Relaxed structures from a DFT study of P on Se's site in free-standing monolayer GeSe (puckered)

They can include metastable forms and reference structures, such as a clean host or a free molecule. Learned potentials proposed many of the starting structures, and made any amorphous part.

A slab (Ge50PSe49, charge +2, net moment 1 μB), relaxed in r2SCAN+rVV10:
100
Lattice="18.8253 0 0 0 23.1651 0 0 0 19" pbc="T T F"
Se 1.773 21.952 7.47
Ge 3.833 0.081 7.987
Se 2.042 3.065 8.197
Ge 3.946 4.756 8.182
Ge 11.378 9.07 8.244
Ge 3.785 9.249 8.215
Ge 7.591 9.269 8.239
Ge 7.546 13.817 8.228
Ge 7.563 23.073 8.241
Ge 18.81 4.492 8.263
Ge 7.579 4.573 8.258
Se 1.9 7.487 8.336
Se 5.706 7.553 8.305
Ge 15.102 9.128 8.262
Ge 0.037 9.247 8.272
Se 5.663 12.08 8.338
Ge 3.777 13.84 8.274
Ge 15.046 13.847 8.346
Ge 18.808 13.846 8.339
Ge 11.295 13.864 8.312
Ge 3.612 18.531 8.257
Se 5.642 21.372 8.285
Se 5.688 2.881 8.38
Ge 11.26 4.596 8.381
Se 13.32 7.214 8.353
Se 9.454 7.455 8.351
Se 17.01 7.481 8.442
Se 1.882 12.12 8.386
Se 9.445 12.084 8.355
Se 13.164 12.121 8.424
Se 16.928 12.1 8.415
Ge 11.27 18.509 8.439
Ge 7.453 18.577 8.39
Ge 11.367 23.078 8.402
Se 9.437 2.822 8.456
Ge 14.916 4.874 8.516
Se 1.822 16.711 8.539
Se 9.352 16.822 8.487
Se 13.154 16.751 8.534
Se 5.553 16.866 8.496
Ge 15.035 18.474 8.546
Se 9.467 21.364 8.49
Se 13.261 2.971 8.55
Se 16.927 16.754 8.598
Ge 15.193 23.026 8.585
Se 17.554 2.201 8.694
Ge 18.8 18.458 8.702
Se 13.255 21.339 8.665
Se 17.08 21.201 8.8
Ge 0.556 21.941 9.464
P 0.001 1.018 10.18
Se 3.624 0.477 10.48
Ge 1.977 2.422 10.619
Se 7.479 0.496 10.712
Se 0.069 5.139 10.695
Se 7.54 5.212 10.713
Se 3.844 5.255 10.664
Se 11.355 9.671 10.679
Se 15.068 9.74 10.716
Se 0.037 9.807 10.739
Se 3.79 9.784 10.694
Se 7.571 9.783 10.717
Se 7.503 14.397 10.696
Se 3.543 19.309 10.67
Se 11.3 0.585 10.848
Ge 5.563 2.187 10.814
Se 11.289 5.176 10.848
Ge 1.933 6.928 10.794
Ge 9.404 6.938 10.842
Ge 5.7 6.997 10.775
Ge 1.92 11.539 10.846
Ge 5.668 11.526 10.804
Ge 9.478 11.463 10.807
Se 0 14.347 10.832
Se 3.796 14.343 10.755
Se 15.013 14.347 10.825
Se 11.23 14.409 10.782
Se 7.401 19.178 10.834
Ge 5.517 20.973 10.778
Ge 9.348 2.259 10.912
Ge 13.187 6.89 10.888
Ge 17.067 6.927 10.91
Ge 13.188 11.465 10.867
Ge 16.944 11.498 10.863
Ge 5.626 16.121 10.932
Ge 9.354 16.152 10.927
Se 11.217 19.034 10.912
Se 15.039 0.501 11.016
Ge 13.167 2.311 11.016
Se 15.145 5.183 10.952
Ge 16.907 16.041 11.045
Ge 1.905 16.061 10.987
Ge 13.131 16.099 10.982
Se 14.965 18.93 11.046
Ge 9.354 20.823 10.975
Ge 13.11 20.728 11.128
Ge 16.93 2.166 11.192
Se 18.735 18.81 11.229
Ge 16.853 20.568 11.274
Ge 1.6 20.666 11.53

A slab (Ge50PSe49, charge +2, net moment 1 μB), relaxed in r2SCAN+rVV10:
100
Lattice="18.8253 0 0 0 23.1651 0 0 0 19" pbc="T T F"
Se 1.918 21.373 8.014
Se 16.908 21.373 8.014
Ge 0.001 23.096 7.992
Ge 0.001 18.522 8.211
Ge 3.816 23.137 8.167
Ge 15.011 23.137 8.168
Ge 0.001 13.849 8.341
Ge 7.529 18.497 8.317
Ge 11.298 18.497 8.317
Ge 3.747 18.556 8.32
Ge 15.079 18.556 8.32
Se 5.685 21.392 8.303
Se 13.142 21.392 8.303
Ge 7.552 23.152 8.288
Ge 11.274 23.152 8.288
Se 5.613 2.849 8.42
Se 13.214 2.849 8.42
Se 9.413 2.881 8.398
Ge 0.001 4.548 8.374
Ge 3.703 4.563 8.395
Ge 7.502 4.599 8.394
Ge 11.325 4.599 8.394
Ge 15.124 4.562 8.395
Ge 0.001 9.232 8.381
Ge 3.782 9.219 8.384
Ge 7.543 9.179 8.395
Ge 11.284 9.179 8.395
Ge 15.044 9.219 8.384
Ge 3.765 13.87 8.367
Ge 7.521 13.93 8.431
Ge 11.306 13.931 8.431
Ge 15.062 13.87 8.367
Se 9.413 16.745 8.425
Se 1.88 16.809 8.43
Se 5.615 16.796 8.447
Se 13.212 16.796 8.447
Se 16.947 16.809 8.43
Se 9.413 21.409 8.414
Se 1.852 2.821 8.521
Se 16.975 2.82 8.521
Se 9.413 7.425 8.543
Se 1.891 7.496 8.476
Se 5.652 7.459 8.513
Se 13.174 7.459 8.513
Se 16.936 7.496 8.476
Se 1.888 12.122 8.475
Se 16.938 12.122 8.475
Se 5.663 12.162 8.509
Se 9.413 12.21 8.524
Se 13.164 12.162 8.509
P 0.001 0.241 10.364
Ge 1.81 21.058 10.481
Ge 17.016 21.057 10.481
Se 0.001 19.297 10.646
Se 3.73 0.361 10.676
Se 15.097 0.362 10.676
Se 7.517 0.558 10.762
Se 11.309 0.558 10.762
Se 0.001 5.183 10.826
Se 0.001 14.473 10.799
Se 3.743 14.497 10.827
Se 15.084 14.497 10.828
Se 7.513 19.094 10.774
Se 11.313 19.094 10.774
Se 3.685 19.256 10.761
Se 15.142 19.256 10.761
Ge 5.652 20.885 10.796
Ge 13.175 20.885 10.796
Ge 1.72 1.908 10.929
Ge 17.107 1.908 10.93
Ge 5.57 2.203 10.865
Ge 13.256 2.203 10.864
Ge 9.413 2.3 10.86
Se 3.741 5.145 10.854
Se 7.507 5.085 10.877
Se 11.32 5.085 10.877
Se 15.086 5.145 10.854
Ge 1.876 6.903 10.941
Ge 16.951 6.903 10.941
Se 0.001 9.804 10.853
Se 3.774 9.812 10.852
Se 7.539 9.818 10.85
Se 11.288 9.818 10.85
Se 15.053 9.811 10.852
Ge 1.886 11.543 10.945
Ge 16.94 11.543 10.945
Se 7.512 14.537 10.891
Se 11.315 14.537 10.891
Ge 1.863 16.224 10.909
Ge 16.964 16.224 10.909
Ge 5.608 16.259 10.926
Ge 9.413 16.272 10.912
Ge 13.219 16.259 10.926
Ge 9.413 20.817 10.89
Ge 9.413 6.811 11.008
Ge 5.631 6.855 10.979
Ge 13.195 6.855 10.979
Ge 5.657 11.55 10.969
Ge 13.17 11.55 10.969
Ge 9.413 11.559 10.979

A slab (Ge50PSe49, charge +1), relaxed in r2SCAN+rVV10:
100
Lattice="18.8253 0 0 0 23.1651 0 0 0 19" pbc="T T F"
Se 1.915 21.369 7.941
Se 16.912 21.369 7.941
Ge 0.001 23.085 7.861
Ge 3.815 23.133 8.062
Ge 15.013 23.133 8.062
Ge 0.001 18.456 8.161
Se 5.681 21.39 8.233
Se 13.145 21.39 8.232
Ge 7.551 23.148 8.196
Ge 11.275 23.148 8.196
Ge 3.75 18.501 8.27
Ge 7.53 18.457 8.286
Ge 11.297 18.457 8.286
Ge 15.077 18.501 8.27
Se 9.413 21.406 8.343
Se 5.61 2.889 8.43
Se 9.413 2.916 8.414
Se 13.216 2.888 8.43
Ge 0.001 4.593 8.437
Ge 3.705 4.599 8.449
Ge 7.504 4.631 8.427
Ge 11.323 4.631 8.426
Ge 15.121 4.599 8.448
Se 1.847 2.862 8.526
Se 16.979 2.863 8.525
Ge 0.001 9.236 8.528
Ge 3.776 9.23 8.534
Ge 7.539 9.199 8.548
Ge 11.288 9.199 8.548
Ge 15.051 9.23 8.534
Ge 0.001 13.83 8.46
Ge 3.769 13.846 8.481
Ge 15.058 13.845 8.481
Ge 7.524 13.896 8.532
Ge 11.303 13.896 8.531
Se 9.413 16.721 8.485
Se 1.88 16.762 8.47
Se 5.618 16.763 8.5
Se 13.208 16.762 8.5
Se 16.946 16.762 8.47
Se 1.89 7.506 8.634
Se 16.937 7.506 8.634
Se 1.888 12.113 8.639
Se 16.938 12.113 8.639
Se 5.649 7.479 8.653
Se 9.413 7.452 8.668
Se 13.178 7.479 8.652
Se 5.663 12.141 8.67
Se 13.164 12.14 8.67
Se 9.413 12.178 8.681
P 0.001 0.259 10.236
Ge 1.805 21.06 10.398
Ge 17.022 21.061 10.397
Se 3.726 0.354 10.571
Se 15.101 0.355 10.571
Se 0 19.301 10.57
Se 7.516 0.536 10.675
Se 11.311 0.536 10.674
Se 7.511 19.131 10.717
Se 11.316 19.131 10.717
Se 3.677 19.281 10.689
Se 15.15 19.28 10.689
Ge 5.645 20.909 10.719
Ge 13.183 20.909 10.719
Ge 5.569 2.174 10.844
Ge 13.257 2.174 10.843
Ge 9.413 2.267 10.847
Ge 9.414 20.848 10.814
Ge 1.716 1.883 10.891
Ge 17.109 1.884 10.89
Se 0.001 5.142 10.9
Se 3.745 5.11 10.916
Se 7.508 5.063 10.918
Se 11.319 5.062 10.917
Se 15.082 5.11 10.915
Se 0.001 14.503 10.894
Se 3.744 14.523 10.916
Se 15.082 14.522 10.916
Se 0.001 9.807 10.989
Se 3.772 9.809 10.994
Se 7.538 9.807 11.001
Se 11.289 9.807 11.001
Se 15.054 9.809 10.994
Se 7.513 14.558 10.968
Se 11.313 14.558 10.968
Ge 1.866 16.251 10.96
Ge 5.613 16.28 10.987
Ge 9.413 16.291 10.979
Ge 13.214 16.28 10.987
Ge 16.961 16.25 10.96
Ge 5.633 6.82 11.1
Ge 9.414 6.779 11.111
Ge 13.194 6.82 11.1
Ge 1.877 6.859 11.084
Ge 16.95 6.859 11.084
Ge 1.886 11.538 11.111
Ge 5.655 11.54 11.132
Ge 9.413 11.546 11.139
Ge 13.172 11.54 11.132
Ge 16.941 11.538 11.111

A slab (Ge50PSe49, charge +1), relaxed in r2SCAN+rVV10:
100
Lattice="18.8253 0 0 0 23.1651 0 0 0 19" pbc="T T F"
Ge 0.042 22.864 7.762
Ge 15.121 23.087 8.111
Ge 0.02 18.378 8.199
Se 1.967 21.292 8.219
Se 16.963 21.276 8.238
Ge 3.803 23.103 8.224
Se 16.839 3.144 8.285
Ge 14.925 4.805 8.326
Ge 3.787 18.43 8.267
Ge 15.065 18.419 8.258
Ge 7.551 18.452 8.283
Ge 11.307 18.461 8.271
Se 13.213 21.407 8.332
Ge 7.544 23.158 8.273
Ge 11.328 23.154 8.252
Se 13.183 2.926 8.424
Ge 11.295 4.629 8.359
Ge 18.813 4.689 8.432
Ge 3.736 9.172 8.448
Ge 15.038 9.281 8.422
Ge 0.013 13.816 8.357
Ge 3.78 13.808 8.378
Ge 7.508 13.817 8.385
Ge 11.248 13.786 8.362
Ge 15.037 13.825 8.354
Se 1.919 16.684 8.427
Se 16.94 16.678 8.41
Se 5.682 21.398 8.399
Se 9.424 21.44 8.393
Se 9.424 2.898 8.506
Ge 7.61 4.688 8.487
Se 5.517 7.259 8.546
Ge 7.47 9.106 8.451
Ge 11.26 9.293 8.453
Ge 18.788 9.28 8.457
Se 9.357 12.048 8.524
Se 1.896 12.078 8.532
Se 13.149 12.081 8.512
Se 16.932 12.112 8.524
Se 5.668 16.725 8.47
Se 9.433 16.734 8.466
Se 13.171 16.718 8.472
Se 5.613 3.074 8.561
Ge 3.909 4.921 8.632
Se 1.829 7.533 8.635
Se 9.395 7.495 8.566
Se 16.923 7.532 8.567
Se 13.136 7.581 8.56
Se 5.653 12.082 8.576
Se 1.437 2.556 8.807
P 0.155 0.937 9.887
Se 15.207 0.538 10.555
Ge 17.048 2.315 10.644
Se 0.027 19.04 10.633
Se 3.84 0.442 10.73
Se 11.37 0.526 10.72
Se 7.543 0.574 10.742
Se 3.747 19.117 10.717
Se 7.56 19.086 10.725
Se 11.336 19.143 10.707
Se 15.116 19.112 10.701
Ge 1.855 20.822 10.701
Ge 17.019 20.81 10.714
Ge 13.286 2.236 10.849
Se 11.308 5.173 10.834
Se 15.016 5.217 10.815
Se 0.009 14.434 10.804
Se 3.778 14.442 10.822
Se 11.268 14.403 10.811
Se 15.047 14.437 10.807
Se 7.538 14.467 10.83
Ge 13.234 20.858 10.804
Ge 9.478 2.253 10.941
Se 18.759 5.211 10.89
Se 7.466 9.686 10.881
Se 3.759 9.778 10.894
Se 11.26 9.83 10.917
Se 15.041 9.847 10.882
Se 18.794 9.853 10.91
Ge 13.152 16.146 10.934
Ge 1.894 16.17 10.906
Ge 5.651 16.186 10.938
Ge 9.423 16.181 10.934
Ge 16.946 16.166 10.887
Ge 5.673 20.805 10.866
Ge 9.433 20.839 10.854
Ge 5.653 2.261 10.975
Se 7.553 5.164 10.968
Ge 9.451 6.905 11.039
Ge 13.151 6.94 11.012
Ge 16.879 6.952 11.024
Ge 1.886 11.545 11
Ge 5.641 11.491 11.031
Ge 9.338 11.487 10.988
Ge 13.157 11.577 10.988
Ge 16.913 11.595 10.999
Se 3.685 5.164 11.071
Ge 5.643 6.867 11.07
Ge 1.792 6.953 11.097
Ge 1.903 1.951 11.238

A slab (Ge50PSe49, charge +1, net moment 2 μB), relaxed in r2SCAN+rVV10:
100
Lattice="18.8253 0 0 0 23.1651 0 0 0 19" pbc="T T F"
Ge 0.001 18.487 8.097
Ge 3.749 18.507 8.142
Ge 7.528 18.49 8.131
Ge 11.3 18.49 8.132
Ge 15.078 18.508 8.142
Se 1.891 21.456 8.088
Se 16.936 21.457 8.088
Ge 3.815 0.024 8.151
Ge 15.013 0.024 8.151
Ge 0.001 13.835 8.242
Ge 3.765 13.84 8.242
Ge 15.062 13.841 8.243
Se 5.661 21.415 8.216
Se 13.166 21.416 8.217
Ge 7.548 23.15 8.157
Ge 11.279 23.15 8.157
Se 9.413 2.903 8.35
Ge 0.001 4.523 8.278
Ge 3.718 4.559 8.29
Ge 7.512 4.619 8.305
Ge 11.314 4.62 8.305
Ge 15.108 4.56 8.29
Ge 0.001 9.231 8.332
Ge 3.765 9.222 8.326
Ge 7.531 9.2 8.317
Ge 11.295 9.2 8.317
Ge 15.062 9.222 8.325
Ge 7.526 13.862 8.251
Ge 11.301 13.862 8.251
Se 1.876 16.768 8.301
Se 5.627 16.774 8.281
Se 9.414 16.752 8.259
Se 13.2 16.774 8.282
Se 16.95 16.768 8.301
Se 9.413 21.404 8.262
Ge 0.001 23.09 8.268
Se 1.866 2.795 8.447
Se 16.961 2.796 8.447
Se 5.635 2.866 8.364
Se 13.192 2.866 8.363
Se 5.641 7.479 8.444
Se 9.413 7.461 8.449
Se 13.185 7.479 8.444
Se 1.884 12.11 8.408
Se 5.652 12.123 8.414
Se 9.413 12.14 8.413
Se 13.174 12.123 8.414
Se 16.942 12.11 8.408
Se 1.881 7.5 8.452
Se 16.946 7.5 8.451
P 0.001 0.418 10.543
Se 0.001 19.209 10.539
Se 3.772 0.432 10.644
Se 15.055 0.432 10.644
Se 7.533 0.526 10.634
Se 11.294 0.527 10.634
Se 7.523 19.082 10.591
Se 11.304 19.082 10.591
Se 3.731 19.168 10.589
Se 15.097 19.169 10.589
Ge 1.851 20.954 10.575
Ge 16.977 20.953 10.575
Se 0 5.137 10.728
Se 3.749 5.133 10.747
Se 15.078 5.134 10.746
Se 0.001 14.48 10.689
Se 3.759 14.496 10.688
Se 7.523 14.522 10.694
Se 11.304 14.522 10.694
Se 15.068 14.496 10.688
Ge 9.413 16.255 10.734
Ge 5.652 20.844 10.681
Ge 9.413 20.806 10.718
Ge 13.175 20.844 10.681
Ge 5.623 2.217 10.809
Ge 13.204 2.218 10.809
Ge 9.413 2.262 10.796
Se 7.517 5.134 10.775
Se 11.309 5.134 10.775
Se 0.001 9.824 10.785
Se 3.77 9.821 10.779
Se 7.535 9.814 10.768
Se 11.292 9.814 10.768
Se 15.056 9.821 10.779
Ge 1.876 16.219 10.773
Ge 5.631 16.246 10.753
Ge 13.196 16.246 10.754
Ge 16.951 16.22 10.773
Ge 1.795 2.043 10.887
Ge 17.032 2.043 10.886
Ge 1.873 6.864 10.904
Ge 5.625 6.865 10.904
Ge 9.413 6.861 10.912
Ge 13.202 6.865 10.903
Ge 16.954 6.865 10.903
Ge 1.886 11.556 10.881
Ge 5.654 11.551 10.882
Ge 9.413 11.551 10.877
Ge 13.172 11.551 10.882
Ge 16.94 11.556 10.881

A slab (Ge50PSe49, charge +1), relaxed in r2SCAN+rVV10:
100
Lattice="18.8253 0 0 0 23.1651 0 0 0 19" pbc="T T F"
Ge 18.472 0.247 7.85
Ge 14.868 0.057 8.14
Ge 0.103 4.547 8.115
Se 17.038 2.717 8.188
Ge 15.037 4.548 8.208
Ge 3.81 4.629 8.197
Ge 7.518 4.671 8.237
Ge 11.203 4.694 8.239
Ge 15.093 9.138 8.226
Ge 18.822 9.206 8.248
Ge 3.77 9.276 8.249
Ge 15.055 18.527 8.23
Se 16.785 21.55 8.194
Ge 11.183 23.119 8.204
Se 1.973 2.855 8.274
Se 13.098 2.939 8.253
Se 1.903 7.514 8.34
Se 9.433 7.525 8.349
Ge 11.384 9.143 8.269
Ge 7.534 9.286 8.275
Ge 3.758 13.842 8.293
Ge 7.576 13.802 8.282
Ge 11.321 13.839 8.278
Ge 18.814 13.847 8.273
Ge 15.074 13.852 8.265
Ge 0.017 18.529 8.299
Ge 7.518 18.472 8.304
Ge 11.292 18.484 8.279
Ge 7.493 23.088 8.283
Ge 3.878 0.063 8.373
Se 5.684 2.913 8.393
Se 9.376 2.934 8.382
Se 13.272 7.314 8.367
Se 16.965 7.431 8.379
Se 5.658 7.556 8.379
Se 1.87 12.115 8.415
Se 5.657 12.111 8.415
Se 9.473 12.059 8.425
Se 13.201 12.124 8.421
Se 16.941 12.111 8.4
Se 5.628 16.737 8.432
Se 9.408 16.758 8.433
Se 13.192 16.775 8.415
Se 16.965 16.825 8.433
Ge 3.75 18.469 8.382
Se 9.356 21.359 8.425
Se 13.087 21.442 8.375
Se 1.857 16.761 8.472
Se 5.606 21.368 8.497
Se 1.825 21.696 8.754
P 0.518 23.138 10.056
Se 11.235 0.599 10.649
Se 14.993 0.745 10.61
Ge 16.762 2.522 10.645
Se 0.072 5.11 10.582
Se 7.514 0.59 10.725
Ge 1.727 1.995 10.659
Ge 13.029 2.386 10.73
Se 15.204 4.881 10.718
Se 3.776 5.187 10.655
Se 11.287 5.212 10.724
Se 7.536 5.264 10.696
Se 11.377 9.7 10.728
Se 15.078 9.747 10.676
Se 3.759 9.807 10.72
Se 7.553 9.795 10.748
Se 18.82 9.767 10.71
Se 7.555 14.394 10.732
Se 11.324 14.449 10.731
Se 18.8 14.421 10.736
Se 15.078 14.455 10.719
Se 11.307 19.087 10.738
Se 15.096 19.233 10.651
Se 18.761 19.215 10.747
Ge 16.966 21.06 10.704
Se 3.853 0.659 10.802
Ge 9.369 2.32 10.842
Ge 13.248 6.781 10.804
Ge 17.016 6.77 10.814
Ge 1.901 6.898 10.785
Ge 5.624 6.955 10.838
Ge 9.399 6.995 10.818
Ge 16.94 11.493 10.849
Se 3.752 14.416 10.758
Se 3.783 18.978 10.845
Se 7.529 19.047 10.77
Ge 13.156 20.855 10.842
Ge 5.712 2.404 10.872
Ge 1.861 11.519 10.87
Ge 5.65 11.533 10.875
Ge 9.486 11.467 10.877
Ge 13.225 11.479 10.866
Ge 1.86 16.134 10.922
Ge 5.659 16.124 10.891
Ge 9.424 16.148 10.887
Ge 13.199 16.188 10.871
Ge 16.945 16.178 10.891
Ge 9.403 20.787 10.892
Ge 5.638 20.746 10.958
Ge 1.901 20.735 11.15

A slab (Ge50PSe49, net moment 1 μB), relaxed in r2SCAN+rVV10:
100
Lattice="18.8253 0 0 0 23.1651 0 0 0 19" pbc="T T F"
Ge 0.001 23.082 7.987
Se 1.917 21.366 8.07
Se 16.912 21.366 8.07
Ge 3.807 23.119 8.113
Ge 15.021 23.119 8.113
Ge 0.002 18.493 8.184
Ge 7.548 23.134 8.202
Ge 11.28 23.133 8.202
Ge 7.509 4.62 8.344
Ge 11.318 4.619 8.343
Ge 3.765 18.511 8.26
Ge 7.536 18.456 8.257
Ge 11.292 18.457 8.257
Ge 15.063 18.512 8.261
Se 5.683 21.384 8.275
Se 9.414 21.397 8.346
Se 13.145 21.383 8.276
Se 5.626 2.882 8.407
Se 9.414 2.905 8.395
Se 13.202 2.881 8.406
Ge 0.002 4.569 8.352
Ge 3.716 4.586 8.359
Ge 15.112 4.585 8.356
Ge 0.001 9.231 8.412
Ge 3.764 9.23 8.417
Ge 7.532 9.218 8.426
Ge 11.296 9.218 8.426
Ge 15.064 9.23 8.416
Ge 0.001 13.855 8.366
Ge 3.765 13.859 8.381
Ge 7.525 13.882 8.414
Ge 11.303 13.882 8.414
Ge 15.063 13.86 8.38
Se 9.414 16.718 8.434
Se 1.884 16.78 8.423
Se 5.633 16.758 8.445
Se 13.195 16.759 8.446
Se 16.945 16.781 8.423
Se 1.864 2.853 8.482
Se 16.965 2.853 8.479
Se 1.884 7.505 8.541
Se 5.645 7.497 8.548
Se 13.183 7.497 8.547
Se 16.944 7.505 8.539
Se 1.884 12.132 8.536
Se 16.944 12.132 8.535
Se 9.414 7.485 8.556
Se 5.65 12.141 8.554
Se 13.178 12.141 8.554
Se 9.414 12.161 8.561
P 0.002 0.321 10.336
Ge 1.825 21.012 10.54
Ge 17.005 21.013 10.539
Se 3.753 0.403 10.6
Se 15.075 0.405 10.601
Se 0.001 19.247 10.6
Se 7.526 0.537 10.667
Se 11.301 0.537 10.667
Se 7.526 19.099 10.691
Se 11.302 19.1 10.692
Se 3.719 19.214 10.683
Se 15.109 19.215 10.684
Ge 5.587 2.197 10.832
Ge 13.239 2.197 10.831
Ge 9.414 2.266 10.832
Se 0.001 5.143 10.813
Se 3.75 5.133 10.82
Se 7.517 5.117 10.82
Se 11.312 5.117 10.82
Se 15.078 5.133 10.818
Se 0.001 14.503 10.803
Se 3.748 14.508 10.82
Se 15.08 14.509 10.82
Ge 9.414 20.819 10.809
Ge 5.653 20.864 10.753
Ge 13.174 20.864 10.754
Ge 1.733 1.948 10.875
Ge 17.095 1.949 10.87
Se 0.001 9.822 10.868
Se 3.765 9.822 10.872
Se 7.533 9.82 10.878
Se 11.295 9.82 10.877
Se 15.063 9.821 10.871
Se 7.518 14.513 10.856
Se 11.31 14.513 10.855
Ge 1.873 16.243 10.895
Ge 5.629 16.247 10.917
Ge 9.414 16.242 10.913
Ge 13.199 16.247 10.917
Ge 16.955 16.244 10.895
Ge 9.414 6.835 10.997
Ge 1.873 6.864 10.988
Ge 5.629 6.852 10.993
Ge 13.199 6.851 10.991
Ge 16.954 6.865 10.986
Ge 5.647 11.549 11.009
Ge 13.181 11.549 11.008
Ge 1.882 11.551 10.996
Ge 9.414 11.552 11.013
Ge 16.945 11.551 10.996

A slab (Ge50PSe49, charge -1), relaxed in r2SCAN+rVV10:
100
Lattice="18.8253 0 0 0 23.1651 0 0 0 19" pbc="T T F"
Ge 3.776 23.087 8.134
Ge 15.05 23.087 8.139
Ge 0.001 4.544 8.203
Ge 3.721 4.567 8.21
Ge 7.509 4.594 8.214
Ge 11.319 4.594 8.216
Ge 15.106 4.568 8.214
Ge 0 18.544 8.208
Ge 3.771 18.526 8.221
Ge 7.538 18.458 8.196
Ge 11.29 18.458 8.198
Ge 15.056 18.526 8.225
Se 1.906 21.366 8.203
Se 16.92 21.365 8.206
Ge 7.537 23.107 8.157
Ge 11.291 23.107 8.159
Ge 0 23.155 8.19
Se 1.877 2.839 8.311
Se 16.95 2.839 8.315
Se 5.634 2.863 8.315
Se 9.414 2.885 8.312
Se 13.192 2.863 8.319
Ge 0 9.232 8.272
Ge 3.753 9.235 8.273
Ge 7.526 9.238 8.276
Ge 11.302 9.238 8.278
Ge 15.073 9.235 8.277
Ge 0 13.884 8.268
Ge 3.759 13.879 8.268
Ge 7.525 13.873 8.276
Ge 11.302 13.874 8.278
Ge 15.068 13.88 8.272
Se 9.414 16.718 8.349
Se 5.682 21.364 8.267
Se 9.414 21.381 8.3
Se 13.145 21.364 8.272
Se 1.878 7.509 8.394
Se 5.642 7.518 8.395
Se 9.414 7.513 8.401
Se 13.184 7.517 8.4
Se 16.948 7.509 8.396
Se 5.637 12.148 8.415
Se 9.414 12.149 8.416
Se 13.19 12.148 8.418
Se 1.877 12.153 8.414
Se 16.949 12.153 8.416
Se 1.879 16.803 8.362
Se 5.646 16.754 8.352
Se 13.181 16.753 8.356
Se 16.947 16.803 8.363
P 0.001 0.381 10.532
Se 3.76 0.462 10.592
Se 7.528 0.541 10.608
Se 11.298 0.542 10.61
Se 15.066 0.464 10.597
Se 3.764 19.141 10.648
Se 7.539 19.074 10.635
Se 11.287 19.073 10.637
Se 0.001 19.192 10.633
Se 0.001 5.126 10.681
Se 3.753 5.143 10.673
Se 15.074 5.143 10.677
Se 7.52 5.154 10.675
Se 11.306 5.154 10.678
Se 0.001 9.825 10.729
Se 3.758 9.824 10.729
Se 7.527 9.828 10.728
Se 11.299 9.828 10.73
Se 15.069 9.824 10.732
Se 0.001 14.505 10.708
Se 3.754 14.499 10.71
Se 7.521 14.474 10.721
Se 11.305 14.474 10.723
Se 15.073 14.499 10.714
Se 15.062 19.141 10.652
Ge 5.658 20.825 10.733
Ge 13.168 20.825 10.737
Ge 1.856 20.954 10.673
Ge 16.97 20.953 10.675
Ge 1.724 2.042 10.77
Ge 17.103 2.042 10.774
Ge 5.593 2.221 10.756
Ge 13.233 2.223 10.759
Ge 9.412 2.262 10.756
Ge 1.865 6.85 10.84
Ge 5.62 6.867 10.837
Ge 9.413 6.869 10.839
Ge 13.206 6.866 10.841
Ge 16.963 6.85 10.841
Ge 1.88 16.244 10.814
Ge 5.644 16.225 10.811
Ge 9.413 16.2 10.814
Ge 13.183 16.224 10.814
Ge 16.948 16.243 10.815
Ge 9.413 20.799 10.756
Ge 1.878 11.553 10.863
Ge 5.639 11.551 10.863
Ge 9.413 11.554 10.863
Ge 13.187 11.551 10.866
Ge 16.949 11.553 10.865

A slab (Ge50PSe49, charge -1), relaxed in HSE06:
100
Lattice="18.9911 0 0 0 23.0254 0 0 0 19" pbc="T T F"
Ge 0 4.495 8.222
Ge 3.749 4.522 8.236
Ge 15.243 4.522 8.236
Ge 7.573 4.557 8.242
Ge 11.419 4.558 8.243
Ge 7.604 18.344 8.209
Ge 11.388 18.344 8.209
Ge 0 18.439 8.215
Ge 3.805 18.42 8.233
Ge 15.187 18.419 8.233
Se 1.93 21.209 8.189
Se 17.062 21.208 8.19
Ge 3.813 22.934 8.158
Ge 15.179 22.934 8.159
Ge 0 22.997 8.191
Ge 7.604 22.962 8.189
Ge 11.388 22.963 8.189
Se 1.89 2.788 8.336
Se 5.682 2.822 8.334
Se 9.496 2.848 8.327
Se 13.309 2.822 8.335
Se 17.102 2.789 8.338
Ge 0 9.175 8.272
Ge 3.787 9.177 8.277
Ge 7.592 9.178 8.282
Ge 11.4 9.178 8.282
Ge 15.205 9.178 8.277
Ge 0 13.804 8.261
Ge 3.792 13.8 8.265
Ge 7.59 13.795 8.278
Ge 11.401 13.795 8.279
Ge 15.199 13.8 8.266
Se 5.698 16.637 8.333
Se 9.496 16.598 8.33
Se 13.294 16.637 8.334
Se 1.896 16.694 8.341
Se 17.095 16.694 8.341
Se 5.737 21.213 8.272
Se 9.496 21.235 8.31
Se 13.255 21.213 8.273
Se 9.496 7.45 8.398
Se 1.895 7.451 8.387
Se 5.692 7.456 8.392
Se 13.3 7.456 8.392
Se 17.097 7.451 8.387
Se 1.894 12.07 8.389
Se 5.685 12.064 8.392
Se 9.496 12.065 8.392
Se 13.306 12.064 8.393
Se 17.098 12.07 8.389
P 0 0.314 10.541
Se 3.792 0.42 10.621
Se 15.199 0.42 10.622
Se 7.594 0.515 10.642
Se 11.398 0.516 10.643
Se 0 19.059 10.645
Se 0 5.09 10.691
Se 3.785 5.104 10.692
Se 7.585 5.112 10.7
Se 11.406 5.112 10.7
Se 15.206 5.105 10.692
Se 0 9.761 10.726
Se 3.79 9.76 10.729
Se 7.593 9.763 10.731
Se 11.399 9.763 10.731
Se 15.202 9.76 10.73
Se 0 14.407 10.703
Se 3.785 14.4 10.709
Se 7.586 14.372 10.724
Se 11.406 14.372 10.724
Se 15.207 14.4 10.709
Se 7.607 18.928 10.654
Se 11.385 18.928 10.654
Se 3.797 19.003 10.664
Se 15.194 19.002 10.665
Ge 5.706 20.683 10.738
Ge 13.286 20.683 10.738
Ge 1.866 20.828 10.663
Ge 17.125 20.827 10.664
Ge 1.732 1.99 10.788
Ge 17.26 1.989 10.788
Ge 5.639 2.192 10.774
Ge 9.496 2.242 10.77
Ge 13.353 2.192 10.774
Ge 1.88 6.816 10.833
Ge 5.668 6.83 10.835
Ge 9.495 6.83 10.838
Ge 13.324 6.83 10.835
Ge 17.112 6.816 10.833
Ge 1.894 11.491 10.84
Ge 5.688 11.489 10.842
Ge 9.496 11.493 10.841
Ge 13.303 11.489 10.842
Ge 17.098 11.491 10.84
Ge 1.896 16.146 10.793
Ge 5.692 16.127 10.792
Ge 9.496 16.098 10.795
Ge 13.299 16.127 10.793
Ge 17.095 16.146 10.793
Ge 9.496 20.655 10.764
